Relaxed crystal structures

TiCN2 (P2/c), relaxed in r2SCAN:
{"group": "P2/c", "cell": {"a": 3.049, "b": 5.318, "c": 10.278, "beta": 103.59}, "sites": [["Ti", "4g", 0.2423, 0.2488, 0.0002], ["C", "2e", 0, 0.4189, 0.25], ["C", "2f", 0.5, 0.9182, 0.25], ["N", "4g", 0.1625, 0.4191, 0.3716], ["N", "4g", 0.3407, 0.082, 0.6283]]}

Ti2(CN2)3 (P6322), relaxed in r2SCAN:
{"group": "P6_322", "cell": {"a": 5.59, "c": 9.629}, "sites": [["Ti", "2b", 0, 0, 0.25], ["Ti", "2c", "1/3", "2/3", 0.25], ["C", "6g", 0.3165, 0, 0], ["N", "12i", 0.2862, 0.9497, 0.1241]]}

Ti3(CN2)4 (P63/mmc), relaxed in r2SCAN:
{"group": "P6_3/mmc", "cell": {"a": 6.282, "c": 9.731}, "sites": [["Ti", "6g", 0.5, 0, 0], ["C", "6h", 0.1749, 0.3498, 0.25], ["C", "2d", "1/3", "2/3", 0.75], ["N", "12k", 0.1765, 0.353, 0.1243], ["N", "4f", "1/3", "2/3", 0.6243]]}
